Relaxed structures: P41212 Ti5Si4(101) on I4/mmm Ba2ZrS4(001)

1 cell of Ti5Si4(101) on 4 of Ba2ZrS4(001), with [010] along [1-10]; the film is strained by +5.0% and +1.2% in the plane and −1.7% along its normal. The learned potential PET-MAD placed the film on the substrate, for up to three pairs of terminations. DFT then relaxed up to 6 Å on each side of the interface, with the rest of the substrate held and the rest of the film rigid, and the same atoms of each slab alone.

The interface (24 Ba, 48 S, 32 Si, 40 Ti and 12 Zr atoms), relaxed in r2SCAN+rVV10:
156
Lattice="4.9585 4.9585 0 -9.917 9.917 0 0 0 48" pbc="T T F"
S -0.006 4.953 7.195
S 4.953 4.953 7.195
S -4.964 9.911 7.195
S -0.006 9.911 7.195
Ba -2.472 2.478 7.629
Ba -7.431 7.436 7.629
Ba -2.472 7.436 7.629
Ba -7.431 12.395 7.629
Zr -4.955 4.956 9.732
Zr 0.003 4.956 9.732
Zr -9.914 9.915 9.732
Zr -4.955 9.915 9.732
S 0.006 2.477 9.768
S -2.478 4.956 9.767
S 2.48 4.956 9.767
S -4.952 7.435 9.768
S 0.006 7.435 9.768
S -7.437 9.915 9.767
S -2.478 9.915 9.767
S -4.952 12.393 9.768
Ba -2.479 2.479 12.004
Ba 2.479 2.479 12.004
Ba -7.438 7.438 12.004
Ba -2.479 7.438 12.004
S 0 0 12.347
S -4.958 4.958 12.347
S 0 4.958 12.347
S -4.958 9.917 12.347
S -2.479 2.479 15.07
S 2.479 2.479 15.07
S -7.438 7.438 15.07
S -2.479 7.438 15.07
Ba 0 0 15.413
Ba -4.958 4.958 15.413
Ba 0 4.958 15.413
Ba -4.958 9.917 15.413
Zr -2.479 2.479 17.649
S 0 2.479 17.649
Zr 2.479 2.479 17.649
S -2.479 4.958 17.649
S 2.479 4.958 17.649
Zr -7.438 7.438 17.649
S -4.958 7.438 17.649
Zr -2.479 7.438 17.649
S 0 7.438 17.649
S -7.438 9.917 17.649
S -2.479 9.917 17.649
S -4.958 12.396 17.649
Ba 0 0 19.886
Ba -4.958 4.959 19.886
Ba 0 4.958 19.886
Ba -4.958 9.917 19.886
S -2.479 2.479 20.229
S 2.479 2.479 20.229
S -7.438 7.438 20.229
S -2.479 7.438 20.229
S 0 0 22.952
S -4.958 4.959 22.952
S 0 4.958 22.952
S -4.958 9.917 22.952
Ba -2.479 2.479 23.295
Ba 2.479 2.479 23.295
Ba -7.438 7.438 23.295
Ba -2.479 7.438 23.295
Zr -4.97 9.944 25.345
Zr 0.007 0.008 25.35
Zr -0.002 4.988 25.383
S 0.012 2.481 25.546
S -2.475 5.046 25.461
S -0.053 7.428 25.504
S 2.498 5.033 25.609
S -4.927 7.485 25.632
Zr -0.024 9.92 25.572
S -2.539 9.933 25.714
S -4.957 12.409 25.678
S -7.438 9.902 25.877
Ba -2.55 2.733 27.401
Ba 2.348 2.655 27.568
Ba -7.166 7.346 27.825
Ba -2.412 7.287 27.802
S 0.104 9.671 28.16
S -0.171 4.875 28.547
S -4.686 13.138 29.303
S -4.485 9.55 29.399
Si 3.796 5.655 29.51
Ti 1.358 6.073 30.131
Si -6.496 10.645 30.142
Ti -0.342 3.031 30.291
Ti 0.154 8.976 30.64
Ti 3.124 3.293 30.723
Ti -8.845 9.927 30.812
Si -1.468 11.044 30.787
Ti -2.791 8.807 31.105
Ti -4.026 11.601 31.129
Ti -5.688 8.503 31.403
Si -2.494 3.245 31.532
Ti -1.431 5.855 31.483
Si -4.091 6.429 31.474
Si 0.978 4.487 31.942
Ti 3.589 5.834 32.095
Si 1.035 2.12 32.262
Ti -6.534 10.997 32.649
Si -5.188 13.473 32.597
Si -7.761 8.443 32.85
Si -0.979 8.209 32.862
Si -4.243 9.84 32.998
Ti 1.094 6.698 33.153
Ti -1.683 10.754 33.349
Ti -3.653 4.706 33.428
Ti -0.836 3.426 33.721
Ti -3.363 7.554 33.725
Ti 2.536 3.67 33.772
Si -1.226 6.05 34.111
Ti -9.145 10.377 34.311
Ti -4.351 11.964 34.394
Si 3.142 5.943 34.669
Ti -6.116 8.894 34.821
Si -6.773 11.494 35.135
Si -4.958 6.301 35.212
Si -3.383 9.663 35.219
Si 1.794 7.894 35.299
Ti -0.802 8.579 35.578
Si 1.174 2.932 35.711
Ti -2.669 5.346 36.044
Ti 0.656 5.507 36.105
Si -3.663 13.415 36.277
Ti 3.656 3.988 36.61
Ti -1.054 2.323 36.691
Ti -2.137 11.306 36.654
Ti -5.007 10.983 36.917
Ti -3.868 8.066 37.13
Ti -8.05 10.769 37.198
Si -4.845 5.486 37.485
Si -6.444 8.722 37.456
Si -1.211 6.917 37.555
Ti 1.301 8.12 37.763
Si -1.215 4.519 37.965
Si 2.354 5.776 38.135
Ti 1.074 3.379 38.282
Si -6.524 12.237 38.596
Si -0.183 0.768 38.685
Si -3.223 10.437 38.799
Ti -3.981 13.07 38.907
Ti -1.195 8.888 39.062
Ti -3.064 5.798 39.217
Ti -5.957 7.015 39.376
Ti -5.649 9.949 39.548
Ti 0.322 5.994 39.586
Ti -1.538 2.779 39.776
Si -3.669 8.238 39.797
Ti 3.036 4.35 40.151
Si 1.002 8.488 40.297
Ti -8.189 11.312 40.368
Si -7.432 8.769 40.736
Si 0.661 3.725 40.819
Si -5.699 12.165 40.794

The strained slab of P41212 Ti5Si4(101) alone (32 Si and 40 Ti atoms), relaxed in r2SCAN+rVV10:
72
Lattice="4.9585 4.9585 0 -9.917 9.917 0 0 0 25.6" pbc="T T F"
Si 3.985 5.326 7.12
Si -6.118 10.684 7.696
Ti 1.766 6.283 7.79
Ti -0.341 2.699 7.876
Ti 2.923 3.139 8.227
Si -1.426 10.942 8.199
Ti -8.616 10.022 8.413
Ti 0.196 8.874 8.574
Ti -2.73 8.744 8.719
Ti -3.863 11.575 8.796
Ti -5.736 8.481 8.966
Si -4.152 6.434 9.081
Ti -1.479 5.898 9.207
Si -2.386 3.29 9.255
Si 0.914 4.518 9.372
Ti 3.626 5.846 9.718
Si 1.041 2.125 9.907
Si -5.183 13.44 10.018
Ti -6.553 10.993 10.26
Si -7.737 8.462 10.465
Si -1.025 8.213 10.582
Si -4.239 9.819 10.565
Ti 1.085 6.684 10.739
Ti -1.663 10.799 10.884
Ti -3.668 4.712 11.064
Ti 2.552 3.685 11.331
Ti -3.383 7.552 11.346
Ti -0.775 3.446 11.371
Si -1.22 6.05 11.771
Ti -9.157 10.351 11.918
Ti -4.37 11.98 11.962
Si 3.143 5.933 12.282
Ti -6.116 8.905 12.446
Si -6.784 11.507 12.736
Si -4.963 6.299 12.823
Si -3.386 9.675 12.811
Si 1.789 7.891 12.91
Ti -0.807 8.576 13.189
Si 1.17 2.93 13.322
Ti -2.674 5.343 13.655
Ti 0.651 5.505 13.716
Si -3.668 13.413 13.888
Ti 3.652 3.985 14.221
Ti -1.058 2.32 14.302
Ti -2.142 11.304 14.265
Ti -5.012 10.981 14.528
Ti -3.873 8.064 14.741
Ti -8.054 10.767 14.809
Si -4.85 5.483 15.096
Si -6.449 8.719 15.067
Si -1.216 6.915 15.166
Ti 1.296 8.118 15.374
Si -1.219 4.516 15.576
Si 2.349 5.773 15.745
Ti 1.069 3.377 15.893
Si -6.529 12.235 16.207
Si -0.188 0.766 16.296
Si -3.228 10.434 16.41
Ti -3.986 13.068 16.518
Ti -1.2 8.886 16.673
Ti -3.069 5.796 16.828
Ti -5.962 7.012 16.987
Ti 0.317 5.992 17.197
Ti -5.654 9.947 17.159
Ti -1.542 2.776 17.386
Si -3.674 8.235 17.408
Ti 3.031 4.348 17.761
Si 0.997 8.486 17.908
Ti -8.194 11.309 17.979
Si -7.436 8.767 18.347
Si 0.657 3.722 18.43
Si -5.704 12.162 18.405

The interface (24 Ba, 48 S, 32 Si, 40 Ti and 12 Zr atoms), relaxed in r2SCAN+rVV10:
156
Lattice="4.9585 4.9585 0 -9.917 9.917 0 0 0 48" pbc="T T F"
S -0.006 4.953 7.122
S 4.953 4.953 7.122
S -4.964 9.911 7.122
S -0.006 9.911 7.122
Ba -2.472 2.478 7.556
Ba -7.431 7.436 7.556
Ba -2.472 7.436 7.556
Ba -7.431 12.395 7.556
S 0.006 2.477 9.695
Zr -4.955 4.956 9.66
S -2.478 4.956 9.695
Zr 0.003 4.956 9.66
S 2.48 4.956 9.695
S -4.952 7.435 9.695
S 0.006 7.435 9.695
Zr -9.914 9.915 9.66
S -7.437 9.915 9.695
Zr -4.955 9.915 9.66
S -2.478 9.915 9.695
S -4.952 12.393 9.695
Ba -2.479 2.479 11.931
Ba 2.479 2.479 11.931
Ba -7.438 7.438 11.931
Ba -2.479 7.438 11.931
S 0 0 12.274
S -4.958 4.958 12.274
S 0 4.958 12.274
S -4.958 9.917 12.274
S -2.479 2.479 14.997
S 2.479 2.479 14.997
S -7.438 7.438 14.997
S -2.479 7.438 14.997
Ba 0 0 15.34
Ba -4.958 4.958 15.34
Ba 0 4.958 15.34
Ba -4.958 9.917 15.34
Zr -2.479 2.479 17.577
S 0 2.479 17.577
Zr 2.479 2.479 17.577
S -2.479 4.958 17.577
S 2.479 4.958 17.577
Zr -7.438 7.438 17.577
S -4.958 7.438 17.577
Zr -2.479 7.438 17.577
S 0 7.438 17.577
S -7.438 9.917 17.577
S -2.479 9.917 17.577
S -4.958 12.396 17.577
Ba 0 0 19.813
Ba -4.958 4.959 19.813
Ba 0 4.958 19.813
Ba -4.958 9.917 19.813
S -2.479 2.479 20.156
S 2.479 2.479 20.156
S -7.438 7.438 20.156
S -2.479 7.438 20.156
S 0 0 22.879
S -4.958 4.959 22.879
S 0 4.958 22.879
S -4.958 9.917 22.879
Ba -2.479 2.479 23.222
Ba 2.479 2.479 23.222
Ba -7.438 7.438 23.222
Ba -2.479 7.438 23.222
S -2.47 9.92 25.249
Zr -0.018 0.036 25.276
Zr 0.032 4.964 25.282
Zr -4.97 4.974 25.368
S -4.946 7.443 25.406
S -2.422 4.971 25.508
S 0.093 7.409 25.525
Zr -4.957 9.941 25.454
S -5.031 12.478 25.547
S -7.505 9.989 25.686
S 0.03 2.51 25.825
S 2.494 5.036 25.95
Ba -2.433 7.531 27.409
Ba -2.4 12.269 27.356
Ba -2.583 2.764 27.779
S -4.55 9.889 27.97
Ba -7.367 12.397 27.95
S -0.259 9.835 28.073
S -0.878 5.144 29.089
Si -4.853 6.498 29.636
Si -6.392 9.854 29.736
S -4.742 13.142 29.722
Si 0.038 6.887 30.161
Ti -4.193 8.818 30.271
Ti -7.243 7.441 30.395
Si -0.305 1.941 30.599
Ti -0.888 9.175 30.632
Ti -2.532 6.035 30.876
Ti -8.547 9.89 31.045
Ti 3.447 4.673 31.183
Ti 0.337 4.509 31.283
Ti 2.254 7.509 31.337
Si 1.891 2.491 31.633
Ti -5.415 11.708 31.611
Si -2.9 10.452 31.904
Si -6.195 9.146 31.955
Ti -5.186 6.75 32.172
Si -2.783 8.052 32.344
Si -4.026 4.454 32.454
Ti -0.449 6.972 32.684
Si -1.616 4.46 32.901
Si 1.867 5.752 33.028
Si -4.804 14.116 33.099
Ti -0.474 1.849 33.313
Ti -2.728 12.555 33.301
Ti -7.491 10.639 33.587
Ti -1.249 9.579 33.794
Ti 2.751 3.542 33.866
Ti -4.537 9.356 33.893
Si -5.037 11.945 34.236
Ti -3.022 6.332 34.358
Ti 1.743 7.97 34.414
Si -5.592 6.862 34.77
Ti -0.013 4.884 34.914
Si -0.679 7.479 35.201
Si 1.155 2.274 35.302
Si 2.699 5.696 35.294
Si -6.969 8.825 35.389
Ti -4.595 14.465 35.66
Si -2.623 8.826 35.802
Ti -6.471 11.235 36.125
Ti -3.143 11.399 36.195
Si -2.512 4.426 36.378
Ti -0.131 9.904 36.702
Ti -0.985 2.306 36.757
Ti -4.846 8.221 36.781
Ti 1.111 6.959 37.015
Ti 2.221 4.025 37.228
Ti -1.924 6.751 37.321
Si 1.276 1.441 37.547
Si -0.369 4.678 37.569
Si -5.019 12.817 37.629
Ti -7.456 9.062 37.847
Si -5.014 10.427 38.048
Si -6.396 6.733 38.229
Ti -2.713 9.308 38.37
Si -0.374 8.248 38.667
Si -3.971 6.671 38.809
Si 2.861 6.443 38.949
Ti -2.793 4.106 38.98
Ti -5.023 14.783 39.131
Ti -6.87 11.726 39.282
Ti 0.195 2.912 39.375
Ti 0.383 5.928 39.578
Ti -3.485 11.937 39.661
Si 2.376 4.239 39.923
Ti -5.348 8.701 39.861
Ti -0.752 10.256 40.237
Ti -2.072 7.483 40.428
Si -7.775 9.471 40.373
Si 0.414 8.12 40.892
Si -3.159 9.703 40.91

The strained slab of P41212 Ti5Si4(101) alone (32 Si and 40 Ti atoms), relaxed in r2SCAN+rVV10:
72
Lattice="4.9585 4.9585 0 -9.917 9.917 0 0 0 25.6" pbc="T T F"
Si -4.686 6.274 7.121
Si -6.25 9.904 7.161
Ti -6.851 7.424 7.639
Si 0.019 6.673 7.669
Ti -4.148 8.669 7.814
Si -0.277 1.996 8.2
Ti -0.781 9.066 8.207
Ti -2.456 5.985 8.412
Ti -8.443 9.936 8.52
Ti 3.364 4.777 8.707
Ti 2.256 7.581 8.791
Ti 0.383 4.488 8.956
Ti -5.387 11.656 9.114
Si 1.937 2.461 9.152
Si -2.781 10.492 9.26
Si -6.146 9.142 9.397
Ti -5.109 6.79 9.702
Si -2.726 8.053 9.859
Si -3.995 4.485 10.024
Ti -0.411 6.995 10.244
Si -1.599 4.452 10.473
Si -4.798 14.115 10.509
Si 1.886 5.827 10.562
Ti -2.698 12.572 10.743
Ti -0.491 1.838 10.888
Ti -7.453 10.633 11.072
Ti -1.24 9.61 11.3
Ti 2.767 3.577 11.351
Ti -4.509 9.38 11.369
Si -5.007 11.973 11.72
Ti -3.01 6.369 11.892
Ti 1.756 7.986 11.96
Si -5.579 6.892 12.273
Ti 0.025 4.923 12.444
Si -0.654 7.503 12.708
Si 1.18 2.298 12.809
Si 2.723 5.719 12.801
Si -6.944 8.849 12.896
Ti -9.528 9.53 13.167
Si -2.598 8.85 13.308
Ti -6.447 11.259 13.632
Ti -3.119 11.423 13.702
Si -2.487 4.45 13.884
Ti -0.107 9.927 14.208
Ti -0.96 2.329 14.264
Ti -4.821 8.245 14.287
Ti 1.136 6.982 14.522
Ti 2.246 4.049 14.735
Ti -1.899 6.775 14.828
Si 1.301 1.465 15.053
Si -0.344 4.702 15.076
Si -4.995 12.841 15.136
Ti -7.431 9.086 15.353
Si -4.989 10.45 15.554
Si -6.372 6.757 15.735
Ti -2.688 9.331 15.877
Si -0.349 8.271 16.174
Si -3.946 6.695 16.315
Ti -2.768 4.13 16.486
Si 2.886 6.466 16.456
Ti -4.999 14.807 16.638
Ti -6.845 11.749 16.788
Ti 0.22 2.936 16.881
Ti 0.408 5.952 17.085
Ti -3.46 11.96 17.168
Si 2.401 4.262 17.43
Ti -5.324 8.725 17.367
Ti -0.728 10.28 17.743
Ti -2.048 7.507 17.935
Si -7.751 9.494 17.88
Si 0.439 8.143 18.399
Si -3.135 9.727 18.416

The interface (24 Ba, 48 S, 32 Si, 40 Ti and 12 Zr atoms), relaxed in r2SCAN+rVV10:
156
Lattice="4.9585 4.9585 0 -9.917 9.917 0 0 0 48" pbc="T T F"
S -0.006 4.953 6.885
S 4.953 4.953 6.885
S -4.964 9.911 6.885
S -0.006 9.911 6.885
Ba -2.472 2.478 7.32
Ba -7.431 7.436 7.32
Ba -2.472 7.436 7.32
Ba -7.431 12.395 7.32
Zr -4.955 4.956 9.423
Zr 0.003 4.956 9.423
Zr -9.914 9.915 9.423
Zr -4.955 9.915 9.423
S 0.006 2.477 9.459
S -2.478 4.956 9.458
S 2.48 4.956 9.458
S -4.952 7.435 9.459
S 0.006 7.435 9.459
S -7.437 9.915 9.458
S -2.478 9.915 9.458
S -4.952 12.393 9.459
Ba -2.479 2.479 11.695
Ba 2.479 2.479 11.695
Ba -7.438 7.438 11.695
Ba -2.479 7.438 11.695
S 0 0 12.037
S -4.958 4.958 12.037
S 0 4.958 12.037
S -4.958 9.917 12.037
S -2.479 2.479 14.761
S 2.479 2.479 14.761
S -7.438 7.438 14.761
S -2.479 7.438 14.761
Ba 0 0 15.104
Ba -4.958 4.958 15.104
Ba 0 4.958 15.104
Ba -4.958 9.917 15.104
Zr -2.479 2.479 17.34
S 0 2.479 17.34
Zr 2.479 2.479 17.34
S -2.479 4.958 17.34
S 2.479 4.958 17.34
Zr -7.438 7.438 17.34
S -4.958 7.438 17.34
Zr -2.479 7.438 17.34
S 0 7.438 17.34
S -7.438 9.917 17.34
S -2.479 9.917 17.34
S -4.958 12.396 17.34
Ba 0 0 19.576
Ba -4.958 4.959 19.576
Ba 0 4.958 19.576
Ba -4.958 9.917 19.576
S -2.479 2.479 19.919
S 2.479 2.479 19.919
S -7.438 7.438 19.919
S -2.479 7.438 19.919
S 0 0 22.643
S -4.958 4.959 22.643
S 0 4.958 22.643
S -4.958 9.917 22.643
Ba -2.479 2.479 22.986
Ba 2.479 2.479 22.986
Ba -7.438 7.438 22.986
Ba -2.479 7.438 22.986
Zr -4.919 4.975 25.031
Zr -9.897 9.912 24.994
S 0.034 2.427 25.2
S -2.493 4.976 25.264
Zr 0.001 4.953 25.292
S 2.53 4.984 25.297
S -4.888 7.417 25.261
S -7.457 9.877 25.32
S -4.892 12.434 25.303
Zr -4.917 9.912 25.354
S -2.401 9.938 25.364
S 0.006 7.478 25.468
Ba -7.36 12.394 27.243
Ba -2.412 2.524 27.383
Ba -7.221 7.408 27.52
S -0.082 4.595 27.714
Ba -2.459 7.568 27.682
S -5.006 9.941 27.791
S -4.708 5.576 28.597
S 4.404 5.011 28.959
Si -2.992 5.019 29.915
Si 0.529 6.9 29.964
Si 1.913 3.075 30.145
Ti -0.281 4.424 30.154
Si -7.936 8.432 30.473
Ti 2.655 5.551 30.555
Ti -9.04 10.768 30.816
Si -3.356 8.768 30.895
Ti -5.564 12.873 31.069
Ti -4.7 6.516 31.183
Ti -1.703 6.754 31.254
Ti -5.757 9.459 31.456
Ti -2.726 11.203 31.701
Ti -3.467 3.525 31.876
Si -1.173 9.204 31.919
Si -0.945 2.387 32.016
Si 0.604 5.969 32.11
Ti 1.643 3.663 32.501
Si 4.024 4.921 32.648
Si -7.15 11.278 32.647
Ti -8.512 8.812 32.932
Si -4.75 11.273 33.145
Si -6.161 7.654 33.218
Si -3 6.024 33.254
Ti -0.897 4.467 33.475
Ti -3.578 8.659 33.564
Ti -0.67 7.481 33.812
Ti 0.612 1.501 34.012
Ti -5.338 5.381 34.059
Ti 2.239 6.238 34.099
Si -3.181 3.88 34.477
Ti -6.33 9.822 34.627
Ti -6.154 13.116 34.6
Si 1.181 3.725 35.028
Ti -3.101 11.693 35.115
Si -8.751 9.312 35.418
Si -5.373 7.529 35.511
Si -1.958 9.066 35.519
Si -0.165 5.7 35.606
Ti -2.754 6.385 35.889
Si 4.181 5.698 36.019
Ti -1.308 3.313 36.407
Ti 0.338 8.111 36.351
Si -5.613 11.239 36.562
Ti 1.704 1.774 36.94
Ti 1.951 5.104 36.989
Ti -4.106 9.1 36.983
Ti -6.96 8.814 37.257
Ti -5.841 5.863 37.459
Ti -5.001 13.564 37.561
Si -3.456 11.477 37.742
Si -1.836 8.242 37.773
Si -3.171 4.73 37.863
Ti -0.657 5.933 38.065
Si 1.787 7.291 38.282
Si 0.387 3.592 38.422
Ti -0.854 1.208 38.594
Si 2.779 3.486 38.929
Si -8.382 10.065 39.055
Ti -5.793 10.993 39.114
Si -5.221 8.336 39.238
Ti -3.174 6.711 39.351
Ti -0.068 8.599 39.514
Ti -2.929 9.752 39.59
Ti -2.784 12.668 39.771
Ti -1.624 3.825 39.896
Ti 1.452 5.516 40.066
Si -5.691 6.092 40.153
Ti 1.051 2.18 40.418
Ti -5.334 14.139 40.512
Si -0.965 6.323 40.591
Si -1.291 1.538 41.154

The strained slab of P41212 Ti5Si4(101) alone (32 Si and 40 Ti atoms), relaxed in r2SCAN+rVV10:
72
Lattice="4.9585 4.9585 0 -9.917 9.917 0 0 0 25.6" pbc="T T F"
Si 2.027 3.109 7.123
Si 0.555 6.694 7.163
Si -2.81 5.011 7.313
Ti -0.273 4.242 7.604
Si -8.081 8.449 7.655
Ti 2.645 5.485 7.795
Si -3.391 8.768 8.202
Ti -8.84 10.85 8.192
Ti -5.62 12.713 8.375
Ti -1.639 6.804 8.463
Ti -4.588 6.483 8.602
Ti -5.824 9.369 8.747
Ti -2.692 11.243 8.922
Ti 1.443 8.425 9.068
Si -1.169 9.216 9.18
Si -0.929 2.312 9.273
Si 0.638 5.913 9.374
Ti 1.681 3.583 9.69
Si 4.088 4.853 9.835
Si -7.095 11.215 10.012
Ti -8.462 8.757 10.225
Si -4.692 11.186 10.429
Si -2.899 5.993 10.54
Si -6.126 7.595 10.512
Ti -0.828 4.386 10.774
Ti -3.541 8.594 10.864
Ti -0.616 7.44 11.067
Ti 0.623 1.443 11.287
Ti -5.267 5.34 11.337
Ti 2.29 6.157 11.363
Si -3.134 3.819 11.712
Ti -6.275 9.751 11.933
Ti -6.09 13.095 11.864
Si 1.253 3.682 12.265
Ti -3.042 11.647 12.391
Si -8.695 9.263 12.693
Si -5.318 7.48 12.786
Si -1.903 9.017 12.793
Si -0.109 5.651 12.881
Ti -2.698 6.337 13.164
Si 4.237 5.65 13.294
Ti 0.393 8.062 13.626
Ti -1.252 3.264 13.681
Si -5.557 11.191 13.837
Ti -8.157 11.642 14.215
Ti 2.007 5.056 14.263
Ti -4.05 9.052 14.258
Ti -6.904 8.765 14.532
Ti -5.785 5.814 14.733
Ti -4.946 13.515 14.836
Si -1.78 8.193 15.048
Si -3.401 11.429 15.017
Si -3.115 4.681 15.138
Ti -0.602 5.884 15.34
Si 1.842 7.242 15.557
Si 0.442 3.543 15.697
Ti -0.798 1.16 15.869
Si 2.835 3.438 16.204
Si -8.326 10.017 16.33
Ti -5.738 10.944 16.389
Si -5.165 8.287 16.512
Ti -3.119 6.663 16.626
Ti -0.012 8.55 16.788
Ti -2.874 9.704 16.865
Ti -2.729 12.619 17.046
Ti -1.568 3.776 17.17
Ti 1.507 5.467 17.341
Si -5.635 6.044 17.428
Ti 1.107 2.132 17.692
Ti -5.279 14.091 17.787
Si -0.909 6.274 17.866
Si -1.235 1.49 18.429
